Relaxed structures: Pmmn RuB2(001) on P42/mnm GeO2(110)

4 cells of RuB2(001) on 3 of GeO2(110), with [100] along [001]; the film is strained by +0.5% and +0.5% in the plane and −0.1% along its normal. The learned potential PET-MAD placed the film on the substrate, for up to three pairs of terminations. DFT then relaxed up to 6 Å on each side of the interface, with the rest of the substrate held and the rest of the film rigid, and the same atoms of each slab alone.

The interface (48 B, 36 Ge, 72 O and 24 Ru atoms), relaxed in r2SCAN+rVV10:
180
Lattice="2.8753 0 0 0 18.6658 0 0 0 44.8" pbc="T T F"
O 2.872 0.003 7.169
O 2.872 6.225 7.169
O 2.872 12.447 7.169
Ge 1.435 6.22 8.244
Ge 1.435 12.442 8.244
Ge 1.435 18.664 8.244
O 1.437 1.957 8.268
O 1.436 4.259 8.258
O 1.437 8.179 8.268
O 1.436 10.481 8.258
O 1.437 14.401 8.268
O 1.436 16.703 8.258
Ge 2.874 3.109 8.554
Ge 2.874 9.331 8.554
Ge 2.874 15.553 8.554
O 0 6.217 9.61
O 0 12.439 9.61
O 0 18.66 9.61
O 2.875 3.111 10.351
O 2.875 9.333 10.351
O 2.875 15.555 10.351
Ge 2.875 -0.001 11.482
O 1.437 1.223 11.535
O 1.438 4.997 11.54
Ge 2.875 6.221 11.482
O 1.437 7.445 11.535
O 1.438 11.219 11.54
Ge 2.875 12.443 11.482
O 1.437 13.667 11.535
O 1.438 17.441 11.54
Ge 1.437 3.11 11.591
Ge 1.437 9.332 11.591
Ge 1.437 15.553 11.591
O 0 3.111 12.747
O 0 9.333 12.747
O 0 15.555 12.747
O 0 0 13.438
O 0 6.222 13.438
O 0 12.444 13.438
Ge 1.438 0 14.648
O 1.438 1.901 14.648
Ge 0 3.111 14.648
O 1.438 4.321 14.648
Ge 1.438 6.222 14.648
O 1.438 8.123 14.648
Ge 0 9.333 14.648
O 1.438 10.543 14.648
Ge 1.438 12.444 14.648
O 1.438 14.345 14.648
Ge 0 15.555 14.648
O 1.438 16.765 14.648
O 0 0 15.858
O 0 6.222 15.858
O 0 12.444 15.858
O 0 3.111 16.549
O 0 9.333 16.549
O 0 15.555 16.549
Ge 0 0 17.759
O 1.438 1.21 17.759
Ge 1.438 3.111 17.759
O 1.438 5.012 17.759
Ge 0 6.222 17.759
O 1.438 7.432 17.759
Ge 1.438 9.333 17.759
O 1.438 11.234 17.759
Ge 0 12.444 17.759
O 1.438 13.654 17.759
Ge 1.438 15.555 17.759
O 1.438 17.456 17.759
O 0 3.111 18.969
O 0 9.333 18.969
O 0 15.555 18.969
O 0 0 19.66
O 0 6.222 19.66
O 0 12.444 19.66
O 1.437 1.895 20.845
Ge 0 3.111 20.845
O 1.437 4.326 20.849
Ge 1.438 6.234 20.81
Ge 1.437 18.653 20.811
O 1.443 8.082 20.873
Ge 0.005 9.339 20.917
O 1.443 10.495 20.905
Ge 1.438 12.443 20.949
O 1.433 14.394 20.9
Ge 2.871 15.549 20.913
O 1.433 16.805 20.87
O 0 6.176 22.048
O 0 0.042 22.05
O 0 12.442 22.095
O 0.001 3.11 22.728
O 2.872 9.201 22.836
O 0.002 15.691 22.83
Ge 2.875 0.021 23.833
Ge 0.002 6.2 23.832
Ge 1.439 3.112 23.959
O 1.437 11.2 24.024
O 1.437 13.686 24.013
O 1.437 1.217 24.064
O 1.44 5.004 24.062
Ge 1.435 9.378 24.093
Ge 1.439 15.507 24.083
O 1.44 7.315 24.151
O 1.437 17.569 24.151
Ge 2.874 12.448 24.419
O 0.001 3.109 25.107
O 2.872 9.165 25.27
O 0.002 15.717 25.259
Ru 0.001 7.884 27.039
Ru 0.001 12.401 27.035
Ru 0.001 16.948 27.042
Ru 0.001 3.079 27.122
B 1.438 1.593 27.829
B 1.438 4.568 27.826
B 1.438 6.355 27.772
B 1.438 9.276 27.842
B 1.438 11 27.832
B 1.438 13.827 27.809
B 1.438 15.55 27.838
B 1.438 18.471 27.777
B 0.001 6.855 28.918
B 0.001 17.969 28.922
B 0.001 2.155 28.983
B 0.001 4.003 28.981
B 0.001 8.692 28.952
B 0.001 11.51 28.969
B 0.001 13.309 28.955
B 0.001 16.131 28.951
Ru 1.438 0.713 29.817
Ru 1.438 5.445 29.815
Ru 1.438 10.098 29.846
Ru 1.438 14.719 29.837
Ru 0.001 3.078 31.039
Ru 0.001 7.744 31.023
Ru 0.001 12.409 31.048
Ru 0.001 17.077 31.024
B 1.439 1.668 31.878
B 1.438 4.486 31.879
B 1.439 6.334 31.878
B 1.438 9.153 31.879
B 1.439 11.001 31.878
B 1.438 13.819 31.879
B 1.439 15.667 31.878
B 1.438 18.486 31.879
B 0.001 2.152 32.989
B 0.001 4.002 32.99
B 0.001 6.819 32.989
B 0.001 8.668 32.99
B 0.001 11.485 32.989
B 0.001 13.335 32.99
B 0.001 16.152 32.989
B 0.001 18.001 32.99
Ru 1.438 0.745 33.841
Ru 1.438 5.411 33.841
Ru 1.438 10.078 33.841
Ru 1.438 14.744 33.841
Ru 0.002 3.077 35.019
Ru 0.002 7.743 35.019
Ru 0.002 12.41 35.019
Ru 0.002 17.076 35.019
B 1.439 1.688 35.902
B 1.439 4.468 35.902
B 1.439 6.354 35.902
B 1.439 9.134 35.902
B 1.439 11.02 35.902
B 1.439 13.801 35.902
B 1.439 15.687 35.902
B 1.439 18.467 35.902
B 0 2.225 37.056
B 2.874 3.93 37.055
B 0 6.891 37.056
B 2.874 8.596 37.055
B 0 11.558 37.056
B 2.874 13.263 37.055
B 0 16.224 37.056
B 2.874 17.929 37.055
Ru 1.438 0.743 37.721
Ru 1.438 5.41 37.721
Ru 1.438 10.076 37.721
Ru 1.438 14.742 37.721

The strained slab of Pmmn RuB2(001) alone (48 B and 24 Ru atoms), relaxed in r2SCAN+rVV10:
72
Lattice="2.8753 0 0 0 18.6658 0 0 0 24" pbc="T T F"
Ru 0.005 3.062 6.688
Ru 0.005 7.729 6.688
Ru 0.005 12.395 6.688
Ru 0.005 17.061 6.688
B 1.443 1.601 7.376
B 1.443 4.524 7.376
B 1.443 6.267 7.376
B 1.443 9.19 7.376
B 1.443 10.933 7.376
B 1.443 13.857 7.376
B 1.443 15.6 7.376
B 1.443 18.523 7.376
B 0.005 2.127 8.533
B 0.005 3.998 8.533
B 0.005 6.793 8.533
B 0.005 8.665 8.533
B 0.005 11.459 8.533
B 0.005 13.331 8.533
B 0.005 16.126 8.533
B 0.005 17.997 8.533
Ru 1.443 0.729 9.393
Ru 1.443 5.396 9.393
Ru 1.443 10.062 9.393
Ru 1.443 14.728 9.393
Ru 0.005 3.063 10.59
Ru 0.005 7.729 10.59
Ru 0.005 12.396 10.59
Ru 0.005 17.062 10.59
B 1.443 1.653 11.444
B 1.442 4.472 11.445
B 1.443 6.319 11.444
B 1.442 9.138 11.445
B 1.443 10.986 11.444
B 1.442 13.805 11.445
B 1.443 15.652 11.444
B 1.442 18.471 11.445
B 0.005 2.138 12.555
B 0.005 3.987 12.556
B 0.005 6.804 12.555
B 0.005 8.653 12.556
B 0.005 11.47 12.555
B 0.005 13.32 12.556
B 0.005 16.137 12.555
B 0.005 17.986 12.556
Ru 1.442 0.73 13.407
Ru 1.442 5.397 13.407
Ru 1.442 10.063 13.407
Ru 1.442 14.729 13.407
Ru 0.006 3.062 14.585
Ru 0.006 7.729 14.585
Ru 0.006 12.395 14.585
Ru 0.006 17.061 14.585
B 1.443 1.673 15.468
B 1.443 4.453 15.468
B 1.443 6.339 15.468
B 1.443 9.119 15.468
B 1.443 11.006 15.468
B 1.443 13.786 15.468
B 1.443 15.672 15.468
B 1.443 18.452 15.468
B 0.004 2.21 16.623
B 0.003 3.915 16.621
B 0.004 6.877 16.623
B 0.003 8.582 16.621
B 0.004 11.543 16.623
B 0.003 13.248 16.621
B 0.004 16.209 16.623
B 0.003 17.914 16.621
Ru 1.442 0.728 17.287
Ru 1.442 5.395 17.287
Ru 1.442 10.061 17.287
Ru 1.442 14.728 17.287
